Relaxed structures: Cmcm ZrSi2(010) on Ia-3 In2O3(100)

8 cells of ZrSi2(010) on 1 of In2O3(100), with [10-1] along [001]; the film is strained by −2.1% and −2.5% in the plane and +2.1% along its normal. The learned potential PET-MAD placed the film on the substrate, for up to three pairs of terminations. DFT then relaxed up to 6 Å on each side of the interface, with the rest of the substrate held and the rest of the film rigid, and the same atoms of each slab alone.

The interface (64 In, 96 O, 64 Si and 32 Zr atoms), relaxed in r2SCAN+rVV10:
256
Lattice="10.1503 0 0 0 10.1503 0 0 0 50.4" pbc="T T F"
O 9.063 6.175 7.202
In 9.81 7.582 8.41
In 8.007 5.124 8.619
In 4.911 7.549 8.728
In 2.464 0.05 8.942
O 1.586 8.314 8.853
O 6.762 7.004 8.962
O 3.758 1.6 9.306
O 9.254 3.575 9.416
O 6.848 0.972 9.501
O 3.711 6.112 9.508
O 8.887 9.05 9.498
O 6.502 4.15 9.69
O 4.015 9.008 9.808
O 1.096 1.173 9.951
O 9.12 6.37 10.08
In 7.719 2.528 10.527
In 5.231 0.528 10.642
In 5.186 5.231 10.841
In 2.558 7.486 10.755
In 7.685 7.775 10.805
In 2.567 2.405 10.873
In 10.078 9.917 10.926
In 10.044 4.728 10.953
O 3.969 3.799 11.744
O 6.163 8.992 11.723
O 9.011 1.278 11.815
O 1.167 6.225 11.763
O 1.588 8.976 12.008
O 3.58 1.018 12.123
O 1.238 3.496 12.116
O 6.661 6.248 12.06
O 6.303 1.668 12.183
O 8.538 3.937 12.186
O 3.912 6.586 12.209
O 8.939 8.676 12.34
In 7.537 0.091 12.986
In 2.576 5.068 12.995
In 4.767 2.494 13.343
In 9.784 2.545 13.341
In 0.34 7.61 13.324
In 5.429 7.638 13.292
In 2.547 10.12 13.649
In 7.593 5.089 13.659
O 1.201 1.568 14.422
O 6.276 3.507 14.422
O 8.949 6.643 14.422
O 3.874 8.582 14.422
O 8.582 1.111 14.512
O 3.507 3.964 14.512
O 1.568 6.186 14.512
O 6.643 9.04 14.512
O 3.964 1.201 14.879
O 9.04 3.874 14.879
O 6.186 6.276 14.879
O 1.111 8.949 14.879
In 0 0.34 15.849
In 2.538 2.538 15.849
In 7.613 2.538 15.849
In 5.075 4.735 15.849
In 0 5.415 15.849
In 2.538 7.613 15.849
In 7.613 7.613 15.849
In 5.075 9.81 15.849
O 6.186 1.201 16.818
O 1.111 3.874 16.818
O 3.964 6.276 16.818
O 9.04 8.949 16.818
O 1.568 1.111 17.185
O 6.643 3.964 17.185
O 8.582 6.186 17.185
O 3.507 9.04 17.185
O 8.949 1.568 17.275
O 3.874 3.507 17.275
O 1.201 6.643 17.275
O 6.276 8.582 17.275
In 7.613 0 18.046
In 2.538 5.075 18.046
In 0.34 2.538 18.386
In 5.415 2.538 18.386
In 4.735 7.613 18.386
In 9.81 7.613 18.386
In 2.538 0 18.726
In 7.613 5.075 18.726
O 3.874 1.568 19.497
O 8.949 3.507 19.497
O 6.276 6.643 19.497
O 1.201 8.582 19.497
O 6.643 1.111 19.587
O 1.568 3.964 19.587
O 3.507 6.186 19.587
O 8.582 9.04 19.587
O 1.111 1.201 19.954
O 6.186 3.874 19.954
O 9.04 6.276 19.954
O 3.964 8.949 19.954
In 5.075 0.34 20.924
In 2.538 2.538 20.924
In 7.613 2.538 20.924
In 0 4.735 20.924
In 5.075 5.415 20.924
In 2.538 7.613 20.924
In 7.613 7.613 20.924
In 0 9.81 20.924
O 9.04 1.201 21.893
O 3.964 3.874 21.893
O 1.111 6.276 21.893
O 6.186 8.949 21.893
O 3.507 1.111 22.26
O 8.582 3.964 22.26
O 6.643 6.186 22.26
O 1.568 9.04 22.26
O 6.276 1.568 22.351
O 1.201 3.507 22.351
O 3.874 6.643 22.351
O 8.949 8.582 22.351
In 2.521 5.104 23.116
In 7.585 10.115 23.098
In 9.835 2.51 23.405
In 4.743 2.555 23.374
In 0.336 7.637 23.513
In 5.381 7.668 23.477
In 7.762 5.216 23.737
In 2.51 10.146 23.818
O 6.303 3.669 24.29
O 8.612 1.047 24.547
O 3.604 4.005 24.616
O 1.155 1.526 24.721
O 1.514 6.205 24.707
O 3.797 8.609 24.744
O 8.997 6.74 24.787
O 6.537 9.102 24.769
O 3.939 1.245 24.939
O 9.114 3.906 24.887
O 6.34 6.432 24.946
O 1.091 8.972 25.222
In 7.52 2.526 25.579
In 5.21 4.927 25.733
In 2.544 2.64 25.819
In 4.97 9.906 26.035
In 10.023 0.367 26.099
In 0.029 5.287 26.108
In 2.466 7.542 26.102
In 7.61 7.701 26.114
O 6.173 1.301 26.73
O 3.986 6.266 26.668
O 1.649 4.152 26.872
O 6.623 3.983 26.978
O 8.618 9.266 27.025
O 8.97 2.024 27.089
O 3.192 1.757 27.652
In 8.434 4.02 28.102
In 3.079 5.06 28.132
O 7.157 7.055 28.091
O 4.624 9.353 28.061
In 7.689 0.603 28.152
In 5.299 2.664 28.231
O 1.915 7.094 28.236
O 0.6 0.289 28.501
Zr 2.003 1.514 29.161
O 1.376 3.389 29.671
Zr 7.168 6.993 29.977
Zr 4.674 9.47 29.977
Zr 2.079 7.023 30.195
Zr 9.814 9.657 30.219
Zr 4.625 4.424 30.542
Zr 7.126 1.962 30.592
Zr 9.695 4.453 30.56
Si 4.398 1.813 31.022
Si 2.06 4.319 31
Si 9.691 7.039 31.043
Si 7.169 9.513 31.031
Si 7.165 4.524 31.118
Si 4.645 6.994 31.058
Si 2.176 9.628 31.12
Si 9.67 1.943 31.273
Si 5.815 0.629 32.58
Si 3.279 3.192 32.622
Si 0.868 5.752 32.6
Si 3.381 8.289 32.63
Si 8.433 8.29 32.614
Si 0.825 0.68 32.666
Si 5.9 5.755 32.689
Si 8.367 3.224 32.766
Zr 3.338 0.653 33.541
Zr 8.397 0.655 33.517
Zr 0.782 3.233 33.538
Zr 5.827 3.197 33.532
Zr 3.371 5.77 33.542
Zr 8.454 5.772 33.508
Zr 0.817 8.29 33.495
Zr 5.896 8.284 33.513
Si 2.069 1.943 35.69
Si 4.607 1.944 35.692
Si 7.145 1.943 35.69
Si 9.682 1.944 35.692
Si 2.07 4.481 35.692
Si 4.607 4.48 35.69
Si 7.145 4.481 35.692
Si 9.682 4.48 35.69
Si 2.069 7.018 35.69
Si 4.607 7.019 35.692
Si 7.145 7.018 35.69
Si 9.682 7.019 35.692
Si 2.07 9.557 35.692
Si 4.607 9.556 35.69
Si 7.145 9.557 35.692
Si 9.682 9.556 35.69
Zr 0.798 0.673 37.854
Zr 5.873 0.673 37.854
Zr 3.336 3.211 37.854
Zr 8.411 3.211 37.854
Zr 0.798 5.748 37.854
Zr 5.873 5.748 37.854
Zr 3.336 8.286 37.854
Zr 8.411 8.286 37.854
Si 3.336 0.673 38.7
Si 8.411 0.673 38.7
Si 0.799 3.21 38.7
Si 5.874 3.21 38.7
Si 3.336 5.748 38.7
Si 8.411 5.748 38.7
Si 0.799 8.285 38.7
Si 5.874 8.285 38.7
Si 2.069 1.944 40.253
Si 7.144 1.944 40.253
Si 4.607 4.482 40.253
Si 9.682 4.482 40.253
Si 2.069 7.02 40.253
Si 7.144 7.02 40.253
Si 4.607 9.557 40.253
Si 9.682 9.557 40.253
Zr 4.608 1.946 41.044
Zr 9.683 1.946 41.044
Zr 2.071 4.483 41.044
Zr 7.146 4.483 41.044
Zr 4.608 7.021 41.044
Zr 9.683 7.021 41.044
Zr 2.071 9.558 41.044
Zr 7.146 9.558 41.044
Si 0.808 0.681 43.247
Si 5.883 0.681 43.247
Si 3.345 3.219 43.247
Si 8.42 3.219 43.247
Si 0.808 5.756 43.247
Si 5.883 5.756 43.247
Si 3.345 8.294 43.247
Si 8.42 8.294 43.247
Si 3.339 0.674 43.251
Si 8.414 0.674 43.251
Si 0.802 3.212 43.251
Si 5.877 3.212 43.251
Si 3.339 5.749 43.251
Si 8.414 5.749 43.251
Si 0.802 8.287 43.251
Si 5.877 8.287 43.251

The strained slab of Cmcm ZrSi2(010) alone (64 Si and 32 Zr atoms), relaxed in r2SCAN+rVV10:
96
Lattice="10.1503 0 0 0 10.1503 0 0 0 25.92" pbc="T T F"
Zr 2.048 1.945 6.503
Zr 7.126 1.948 6.502
Zr 4.588 4.488 6.501
Zr 9.662 4.486 6.501
Zr 2.052 7.029 6.503
Zr 7.124 7.026 6.502
Zr 4.585 9.561 6.504
Zr 9.665 9.564 6.504
Si 4.588 1.95 7.115
Si 9.662 1.95 7.127
Si 2.05 4.487 7.108
Si 7.125 4.487 7.115
Si 4.588 7.024 7.127
Si 9.662 7.024 7.114
Si 2.05 9.562 7.139
Si 7.125 9.562 7.119
Si 0.779 0.682 8.703
Si 5.855 0.68 8.693
Si 3.317 3.219 8.689
Si 8.392 3.22 8.696
Si 0.783 5.755 8.689
Si 5.859 5.754 8.696
Si 3.321 8.292 8.703
Si 8.395 8.294 8.692
Zr 3.318 0.681 9.596
Zr 8.393 0.681 9.595
Zr 0.78 3.219 9.595
Zr 5.855 3.218 9.595
Zr 3.32 5.755 9.595
Zr 8.396 5.756 9.595
Zr 0.782 8.293 9.596
Zr 5.858 8.293 9.595
Si 2.05 1.949 11.752
Si 7.125 1.949 11.752
Si 4.588 1.95 11.754
Si 9.663 1.95 11.754
Si 2.05 4.488 11.754
Si 4.588 4.487 11.752
Si 7.126 4.488 11.754
Si 9.663 4.487 11.752
Si 2.05 7.024 11.752
Si 4.588 7.025 11.754
Si 7.125 7.024 11.752
Si 9.663 7.025 11.754
Si 2.05 9.563 11.754
Si 4.588 9.562 11.752
Si 7.126 9.563 11.754
Si 9.663 9.562 11.752
Zr 0.779 0.679 13.915
Zr 5.854 0.679 13.915
Zr 3.316 3.217 13.915
Zr 8.392 3.217 13.915
Zr 0.779 5.755 13.915
Zr 5.854 5.755 13.915
Zr 3.316 8.292 13.915
Zr 8.392 8.292 13.915
Si 3.317 0.679 14.761
Si 8.392 0.679 14.761
Si 0.779 3.217 14.761
Si 5.854 3.217 14.761
Si 3.317 5.754 14.761
Si 8.392 5.754 14.761
Si 0.779 8.292 14.761
Si 5.854 8.292 14.761
Si 2.05 1.951 16.315
Si 7.125 1.951 16.315
Si 4.588 4.488 16.315
Si 9.663 4.488 16.315
Si 2.05 7.026 16.315
Si 7.125 7.026 16.315
Si 4.588 9.563 16.315
Si 9.663 9.563 16.315
Zr 4.589 1.952 17.106
Zr 9.664 1.952 17.106
Zr 2.051 4.489 17.106
Zr 7.127 4.489 17.106
Zr 4.589 7.027 17.106
Zr 9.664 7.027 17.106
Zr 2.051 9.565 17.106
Zr 7.127 9.565 17.106
Si 0.788 0.688 19.308
Si 3.32 0.681 19.312
Si 5.864 0.688 19.308
Si 8.395 0.681 19.312
Si 0.782 3.218 19.312
Si 3.326 3.225 19.308
Si 5.857 3.218 19.312
Si 8.401 3.225 19.308
Si 0.788 5.763 19.308
Si 3.32 5.756 19.312
Si 5.864 5.763 19.308
Si 8.395 5.756 19.312
Si 0.782 8.293 19.312
Si 3.326 8.3 19.308
Si 5.857 8.293 19.312
Si 8.401 8.3 19.308

The interface (64 In, 96 O, 64 Si and 32 Zr atoms), relaxed in r2SCAN+rVV10:
256
Lattice="10.1503 0 0 0 10.1503 0 0 0 50.4" pbc="T T F"
O 9.063 6.175 7.113
In 9.81 7.582 8.321
In 8.007 5.124 8.53
In 4.911 7.549 8.64
O 1.586 8.314 8.765
In 2.464 0.05 8.854
O 6.762 7.004 8.873
O 3.758 1.6 9.218
O 9.254 3.575 9.328
O 6.848 0.972 9.412
O 3.711 6.112 9.419
O 8.887 9.05 9.409
O 6.502 4.15 9.602
O 4.015 9.008 9.72
O 1.096 1.173 9.863
O 9.12 6.37 9.992
In 7.719 2.528 10.439
In 5.231 0.528 10.554
In 2.558 7.486 10.667
In 7.685 7.775 10.716
In 2.567 2.405 10.784
In 5.186 5.231 10.752
In 10.078 9.917 10.838
In 10.044 4.728 10.864
O 6.163 8.992 11.634
O 9.011 1.278 11.727
O 3.969 3.799 11.656
O 1.167 6.225 11.675
O 1.588 8.976 11.919
O 3.58 1.018 12.034
O 1.238 3.496 12.027
O 6.661 6.248 11.972
O 6.303 1.668 12.095
O 8.538 3.937 12.098
O 3.912 6.586 12.12
O 8.939 8.676 12.252
In 7.537 0.091 12.897
In 2.576 5.068 12.906
In 0.34 7.61 13.235
In 5.429 7.638 13.203
In 4.767 2.494 13.255
In 9.784 2.545 13.253
In 7.593 5.089 13.571
In 2.547 10.12 13.56
O 1.201 1.568 14.333
O 6.276 3.507 14.333
O 8.949 6.643 14.333
O 3.874 8.582 14.333
O 8.582 1.111 14.424
O 3.507 3.964 14.424
O 1.568 6.186 14.424
O 6.643 9.04 14.424
O 3.964 1.201 14.791
O 9.04 3.874 14.791
O 6.186 6.276 14.791
O 1.111 8.949 14.791
In 0 0.34 15.76
In 2.538 2.538 15.76
In 7.613 2.538 15.76
In 5.075 4.735 15.76
In 0 5.415 15.76
In 2.538 7.613 15.76
In 7.613 7.613 15.76
In 5.075 9.81 15.76
O 6.186 1.201 16.73
O 1.111 3.874 16.73
O 3.964 6.276 16.73
O 9.04 8.949 16.73
O 1.568 1.111 17.097
O 6.643 3.964 17.097
O 8.582 6.186 17.097
O 3.507 9.04 17.097
O 8.949 1.568 17.187
O 3.874 3.507 17.187
O 1.201 6.643 17.187
O 6.276 8.582 17.187
In 7.613 0 17.957
In 2.538 5.075 17.957
In 0.34 2.538 18.298
In 5.415 2.538 18.298
In 4.735 7.613 18.298
In 9.81 7.613 18.298
In 2.538 0 18.638
In 7.613 5.075 18.638
O 3.874 1.568 19.408
O 8.949 3.507 19.408
O 6.276 6.643 19.408
O 1.201 8.582 19.408
O 6.643 1.111 19.499
O 1.568 3.964 19.499
O 3.507 6.186 19.499
O 8.582 9.04 19.499
O 1.111 1.201 19.866
O 6.186 3.874 19.866
O 9.04 6.276 19.866
O 3.964 8.949 19.866
In 5.075 0.34 20.835
In 2.538 2.538 20.835
In 7.613 2.538 20.835
In 0 4.735 20.835
In 5.075 5.415 20.835
In 2.538 7.613 20.835
In 7.613 7.613 20.835
In 0 9.81 20.835
O 9.04 1.201 21.805
O 3.964 3.874 21.805
O 1.111 6.276 21.805
O 6.186 8.949 21.805
O 3.507 1.111 22.172
O 8.582 3.964 22.172
O 6.643 6.186 22.172
O 1.568 9.04 22.172
O 6.276 1.568 22.262
O 1.201 3.507 22.262
O 3.874 6.643 22.262
O 8.949 8.582 22.262
In 7.597 0.013 23.008
In 2.555 5.071 23.012
In 4.724 2.523 23.356
In 9.825 2.524 23.351
In 0.347 7.641 23.376
In 5.4 7.635 23.363
In 7.621 5.106 23.696
In 2.568 10.123 23.723
O 6.264 3.563 24.364
O 8.587 1.139 24.509
O 3.485 3.916 24.534
O 1.595 6.24 24.539
O 6.585 9.091 24.525
O 1.194 1.544 24.58
O 8.962 6.663 24.649
O 3.874 8.556 24.57
O 9.08 3.902 24.911
O 6.212 6.322 24.926
O 3.969 1.133 24.962
O 1.155 8.951 24.972
In 7.559 2.568 25.776
In 0.131 5.387 25.76
In 10.113 0.307 25.895
In 2.58 2.474 25.898
In 5.073 4.784 25.851
In 7.542 7.745 25.872
In 2.553 7.628 25.979
In 5.047 9.741 26.022
O 6.22 1.188 26.815
O 1.224 3.953 26.832
O 3.709 6.107 26.758
O 8.978 8.977 26.784
O 6.678 4.036 27.07
O 8.925 1.631 27.16
O 3.933 3.353 27.218
O 0.88 6.766 27.338
O 6.272 8.566 27.33
O 3.43 9.048 27.429
O 1.495 1.166 27.553
In 7.61 10.112 28.004
In 5.599 2.672 28.245
In 0.045 2.838 28.222
In 2.747 4.922 28.15
Si 0.478 7.439 28.772
Si 3.415 8.995 29.095
Si 1.727 0.864 29.227
Si 9.005 8.737 29.906
Si 6.339 6.296 30.088
O 0.949 6.478 30.104
Si 8.885 3.787 30.229
Si 6.445 1.224 30.306
Si 3.799 3.851 30.519
Zr 3.865 1.245 30.83
Zr 9.046 1.173 30.836
Zr 6.382 8.803 30.786
Zr 1.259 3.915 30.902
Zr 8.966 6.328 30.91
Zr 3.793 6.421 30.864
Zr 1.316 8.755 30.895
Zr 6.369 3.815 30.952
Si 0.061 2.518 33.013
Si 2.567 2.529 32.999
Si 5.104 2.521 33.035
Si 7.684 2.503 33.017
Si 2.575 5.089 33.041
Si 5.098 5.099 33.018
Si 7.662 5.071 33.046
Si 2.589 7.604 33.05
Si 5.104 7.611 32.994
Si 7.641 7.604 33.006
Si 0.065 10.133 33.021
Si 2.578 10.132 32.979
Si 5.119 10.116 32.988
Si 7.668 10.115 32.967
Si 0.032 5.057 33.067
Si 0.035 7.601 33.082
Zr 1.31 1.255 35.208
Zr 6.385 1.255 35.208
Zr 3.847 3.793 35.208
Zr 8.922 3.793 35.208
Zr 1.31 6.33 35.208
Zr 6.385 6.33 35.208
Zr 3.847 8.868 35.208
Zr 8.922 8.868 35.208
Si 3.848 1.256 36.054
Si 8.923 1.256 36.054
Si 1.31 3.793 36.054
Si 6.385 3.793 36.054
Si 3.848 6.331 36.054
Si 8.923 6.331 36.054
Si 1.31 8.868 36.054
Si 6.385 8.868 36.054
Si 0.042 2.523 37.595
Si 5.117 2.523 37.595
Si 2.58 5.06 37.595
Si 7.655 5.06 37.595
Si 0.042 7.598 37.595
Si 5.117 7.598 37.595
Si 2.58 10.135 37.595
Si 7.655 10.135 37.595
Zr 2.58 2.523 38.443
Zr 7.656 2.523 38.443
Zr 0.043 5.061 38.443
Zr 5.118 5.061 38.443
Zr 2.58 7.598 38.443
Zr 7.656 7.598 38.443
Zr 0.043 10.136 38.443
Zr 5.118 10.136 38.443
Si 1.312 1.254 40.601
Si 3.848 1.252 40.605
Si 6.387 1.254 40.601
Si 8.923 1.252 40.605
Si 1.311 3.789 40.605
Si 3.85 3.791 40.601
Si 6.386 3.789 40.605
Si 8.925 3.791 40.601
Si 1.312 6.329 40.601
Si 3.848 6.327 40.605
Si 6.387 6.329 40.601
Si 8.923 6.327 40.605
Si 1.311 8.864 40.605
Si 3.85 8.866 40.601
Si 6.386 8.864 40.605
Si 8.925 8.866 40.601
Zr 0.038 2.519 42.735
Zr 5.113 2.519 42.735
Zr 2.576 5.056 42.735
Zr 7.651 5.056 42.735
Zr 0.038 7.594 42.735
Zr 5.113 7.594 42.735
Zr 2.576 10.131 42.735
Zr 7.651 10.131 42.735
Si 2.575 2.519 43.406
Si 7.65 2.519 43.406
Si 0.037 5.056 43.406
Si 5.112 5.056 43.406
Si 2.575 7.594 43.406
Si 7.65 7.594 43.406
Si 0.037 10.132 43.406
Si 5.112 10.132 43.406

The strained slab of Cmcm ZrSi2(010) alone (64 Si and 32 Zr atoms), relaxed in r2SCAN+rVV10:
96
Lattice="10.1503 0 0 0 10.1503 0 0 0 26.88" pbc="T T F"
Si 1.336 1.257 6.748
Si 6.411 1.257 6.743
Si 3.874 3.795 6.737
Si 8.949 3.795 6.744
Si 1.336 6.332 6.744
Si 6.411 6.332 6.75
Si 3.874 8.87 6.743
Si 8.949 8.87 6.737
Zr 3.874 1.257 7.496
Zr 8.948 1.257 7.496
Zr 1.336 3.795 7.496
Zr 6.411 3.795 7.496
Zr 3.873 6.332 7.496
Zr 8.949 6.333 7.496
Zr 1.336 8.87 7.496
Zr 6.411 8.87 7.496
Si 2.604 2.526 9.65
Si 7.679 2.526 9.65
Si 0.067 5.063 9.65
Si 5.142 5.063 9.65
Si 2.604 7.601 9.65
Si 7.679 7.601 9.65
Si 0.067 10.138 9.65
Si 5.142 10.138 9.65
Si 0.067 2.526 9.651
Si 5.142 2.526 9.651
Si 2.604 5.063 9.651
Si 7.679 5.063 9.651
Si 0.067 7.601 9.651
Si 5.142 7.601 9.651
Si 2.604 10.139 9.651
Si 7.679 10.139 9.651
Zr 1.335 1.257 11.828
Zr 6.41 1.257 11.828
Zr 3.872 3.794 11.828
Zr 8.947 3.794 11.828
Zr 1.335 6.332 11.828
Zr 6.41 6.332 11.828
Zr 3.872 8.87 11.828
Zr 8.947 8.87 11.828
Si 3.873 1.257 12.674
Si 8.948 1.257 12.674
Si 1.335 3.795 12.674
Si 6.41 3.795 12.674
Si 3.873 6.332 12.674
Si 8.948 6.332 12.674
Si 1.335 8.87 12.674
Si 6.41 8.87 12.674
Si 0.067 2.524 14.215
Si 5.143 2.524 14.215
Si 2.605 5.062 14.215
Si 7.68 5.062 14.215
Si 0.067 7.599 14.215
Si 5.143 7.599 14.215
Si 2.605 10.137 14.215
Si 7.68 10.137 14.215
Zr 2.605 2.525 15.063
Zr 7.681 2.525 15.063
Zr 0.068 5.062 15.063
Zr 5.143 5.062 15.063
Zr 2.605 7.6 15.063
Zr 7.681 7.6 15.063
Zr 0.068 10.137 15.063
Zr 5.143 10.137 15.063
Si 1.337 1.255 17.221
Si 3.873 1.253 17.225
Si 6.412 1.255 17.221
Si 8.948 1.253 17.225
Si 1.336 3.791 17.225
Si 3.875 3.793 17.221
Si 6.411 3.791 17.225
Si 8.95 3.793 17.221
Si 1.337 6.33 17.221
Si 3.873 6.328 17.225
Si 6.412 6.33 17.221
Si 8.948 6.328 17.225
Si 1.336 8.866 17.225
Si 3.875 8.868 17.221
Si 6.411 8.866 17.225
Si 8.95 8.868 17.221
Zr 0.063 2.52 19.355
Zr 5.138 2.52 19.355
Zr 2.601 5.058 19.355
Zr 7.676 5.058 19.355
Zr 0.063 7.595 19.355
Zr 5.138 7.595 19.355
Zr 2.601 10.133 19.355
Zr 7.676 10.133 19.355
Si 2.599 2.521 20.026
Si 7.675 2.521 20.026
Si 0.062 5.058 20.026
Si 5.137 5.058 20.026
Si 2.599 7.596 20.026
Si 7.675 7.596 20.026
Si 0.062 10.133 20.026
Si 5.137 10.133 20.026

The interface (64 In, 96 O, 64 Si and 32 Zr atoms), relaxed in r2SCAN+rVV10:
256
Lattice="10.1503 0 0 0 10.1503 0 0 0 50.4" pbc="T T F"
O 6.409 3.886 6.905
O 8.836 6.259 6.904
In 5.575 2.577 8.113
In 7.619 5.078 8.136
In 9.663 7.572 8.114
In 2.544 0 8.666
O 3.721 1.761 8.807
O 1.368 8.387 8.805
O 8.963 3.626 9.148
O 6.267 6.527 9.145
O 6.556 1.081 9.172
O 8.681 9.07 9.168
O 1.162 1.143 9.652
O 3.92 9.009 9.657
O 6.185 3.774 9.755
O 9.039 6.376 9.752
In 7.704 2.471 10.417
In 7.526 7.684 10.415
In 5.189 0.315 10.519
In 10.041 9.839 10.518
In 2.545 2.448 10.568
In 9.93 4.764 10.6
In 5.3 5.39 10.597
In 2.536 7.704 10.569
O 3.901 3.886 11.432
O 1.177 6.267 11.434
O 9.044 1.218 11.518
O 6.186 8.935 11.519
O 3.561 1.08 11.824
O 1.169 3.529 11.772
O 3.909 6.622 11.772
O 1.516 9.072 11.824
O 6.691 6.246 11.95
O 6.309 1.545 11.976
O 8.54 3.906 11.951
O 8.921 8.608 11.975
In 7.613 0.001 12.735
In 2.538 5.075 12.68
In 4.769 2.532 13.038
In 0.306 7.62 13.039
In 9.796 2.534 13.055
In 5.43 7.617 13.054
In 2.538 0 13.398
In 7.613 5.076 13.428
O 8.582 1.111 14.246
O 1.201 1.568 14.156
O 6.276 3.507 14.156
O 3.507 3.964 14.246
O 1.568 6.186 14.246
O 8.949 6.643 14.156
O 3.874 8.582 14.156
O 6.643 9.04 14.246
O 3.964 1.201 14.613
O 9.04 3.874 14.613
O 6.186 6.276 14.613
O 1.111 8.949 14.613
In 0 0.34 15.583
In 2.538 2.538 15.583
In 7.613 2.538 15.583
In 5.075 4.735 15.583
In 0 5.415 15.583
In 2.538 7.613 15.583
In 7.613 7.613 15.583
In 5.075 9.81 15.583
O 6.186 1.201 16.553
O 1.111 3.874 16.553
O 3.964 6.276 16.553
O 9.04 8.949 16.553
O 1.568 1.111 16.92
O 6.643 3.964 16.92
O 8.582 6.186 16.92
O 3.507 9.04 16.92
O 8.949 1.568 17.01
O 3.874 3.507 17.01
O 1.201 6.643 17.01
O 6.276 8.582 17.01
In 7.613 0 17.78
In 2.538 5.075 17.78
In 0.34 2.538 18.121
In 5.415 2.538 18.121
In 4.735 7.613 18.121
In 9.81 7.613 18.121
In 2.538 0 18.461
In 7.613 5.075 18.461
O 3.874 1.568 19.231
O 8.949 3.507 19.231
O 6.276 6.643 19.231
O 1.201 8.582 19.231
O 6.643 1.111 19.321
O 1.568 3.964 19.321
O 3.507 6.186 19.321
O 8.582 9.04 19.321
O 1.111 1.201 19.689
O 6.186 3.874 19.689
O 9.04 6.276 19.689
O 3.964 8.949 19.689
In 5.075 0.34 20.658
In 2.538 2.538 20.658
In 7.613 2.538 20.658
In 0 4.735 20.658
In 5.075 5.415 20.658
In 2.538 7.613 20.658
In 7.613 7.613 20.658
In 0 9.81 20.658
O 9.04 1.201 21.628
O 3.964 3.874 21.628
O 1.111 6.276 21.628
O 6.186 8.949 21.628
O 3.507 1.111 21.995
O 8.582 3.964 21.995
O 6.643 6.186 21.995
O 1.568 9.04 21.995
O 6.276 1.568 22.085
O 1.201 3.507 22.085
O 3.874 6.643 22.085
O 8.949 8.582 22.085
In 7.61 0.007 22.821
In 2.518 5.088 22.823
In 4.732 2.524 23.17
In 9.834 2.529 23.182
In 0.346 7.62 23.21
In 5.382 7.643 23.184
In 2.564 10.125 23.52
In 7.623 5.074 23.558
O 1.244 1.561 24.241
O 8.621 1.12 24.326
O 3.441 3.93 24.302
O 3.838 8.542 24.341
O 6.576 9.079 24.321
O 6.272 3.527 24.402
O 1.595 6.21 24.478
O 8.987 6.599 24.467
O 4.029 1.154 24.696
O 1.109 8.933 24.743
O 6.202 6.287 24.806
O 9.014 3.876 24.852
In 4.909 4.809 25.557
In 7.636 7.794 25.601
In 0.039 0.358 25.701
In 2.651 2.42 25.731
In 7.566 2.375 25.658
In 0.136 5.334 25.736
In 2.46 7.716 25.844
In 5.034 9.806 25.806
O 8.927 9.095 26.515
O 6.323 1.063 26.669
O 1.249 3.913 26.823
O 3.757 6.22 26.767
O 1.574 1.091 26.946
O 4.162 3.412 26.891
O 6.305 8.45 27.09
O 3.555 8.956 27.139
O 8.921 1.735 27.155
O 0.67 6.736 27.386
In 7.658 10.139 27.892
In 2.911 4.688 27.986
In 0.476 2.369 28.159
In 4.744 7.618 28.18
Si 0.292 7.032 28.955
O 9.935 5.683 29.779
O 1.633 7.469 29.825
Si 8.766 8.732 29.815
Si 5.813 6.418 30.224
Si 5.883 1.378 30.261
Si 3.171 4.121 30.399
Si 0.824 1.496 30.544
Si 8.226 3.774 31.142
Si 3.532 9.222 31.065
Zr 8.415 1.244 31.171
Zr 5.715 3.949 31.213
Zr 0.652 4.046 31.198
Zr 8.362 6.38 31.173
Zr 3.256 6.635 31.197
Zr 6.046 8.959 31.178
Zr 0.934 9.057 31.21
Zr 3.348 1.575 31.251
Si 2.02 5.274 33.345
Si 9.677 7.77 33.32
Si 7.148 0.135 33.367
Si 9.674 0.14 33.361
Si 2.071 0.2 33.392
Si 4.609 0.166 33.35
Si 4.573 2.72 33.408
Si 7.117 2.681 33.351
Si 9.648 2.698 33.366
Si 2.033 2.754 33.367
Si 7.093 5.219 33.379
Si 4.546 5.255 33.358
Si 9.637 5.257 33.403
Si 2.052 7.796 33.412
Si 4.605 7.784 33.363
Si 7.154 7.762 33.362
Zr 0.779 1.437 35.557
Zr 5.855 1.437 35.557
Zr 3.317 3.975 35.557
Zr 8.392 3.975 35.557
Zr 0.779 6.512 35.557
Zr 5.855 6.512 35.557
Zr 3.317 9.05 35.557
Zr 8.392 9.05 35.557
Si 3.317 1.438 36.403
Si 8.393 1.438 36.403
Si 0.78 3.975 36.403
Si 5.855 3.975 36.403
Si 3.317 6.513 36.403
Si 8.393 6.513 36.403
Si 0.78 9.05 36.403
Si 5.855 9.05 36.403
Si 2.05 0.167 37.944
Si 7.125 0.167 37.944
Si 4.587 2.705 37.944
Si 9.662 2.705 37.944
Si 2.05 5.242 37.944
Si 7.125 5.242 37.944
Si 4.587 7.78 37.944
Si 9.662 7.78 37.944
Zr 4.588 0.168 38.793
Zr 9.663 0.168 38.793
Zr 2.05 2.705 38.793
Zr 7.125 2.705 38.793
Zr 4.588 5.243 38.793
Zr 9.663 5.243 38.793
Zr 2.05 7.78 38.793
Zr 7.125 7.78 38.793
Si 0.782 1.436 40.951
Si 3.318 1.434 40.954
Si 5.857 1.436 40.951
Si 8.393 1.434 40.954
Si 0.781 3.971 40.954
Si 3.32 3.973 40.951
Si 5.856 3.971 40.954
Si 8.395 3.973 40.951
Si 0.782 6.511 40.951
Si 3.318 6.509 40.954
Si 5.857 6.511 40.951
Si 8.393 6.509 40.954
Si 0.781 9.046 40.954
Si 3.32 9.048 40.951
Si 5.856 9.046 40.954
Si 8.395 9.048 40.951
Zr 2.046 0.163 43.084
Zr 7.121 0.163 43.084
Zr 4.583 2.701 43.084
Zr 9.658 2.701 43.084
Zr 2.046 5.238 43.084
Zr 7.121 5.238 43.084
Zr 4.583 7.776 43.084
Zr 9.658 7.776 43.084
Si 4.582 0.163 43.755
Si 9.657 0.163 43.755
Si 2.044 2.701 43.755
Si 7.12 2.701 43.755
Si 4.582 5.239 43.755
Si 9.657 5.239 43.755
Si 2.044 7.776 43.755
Si 7.12 7.776 43.755
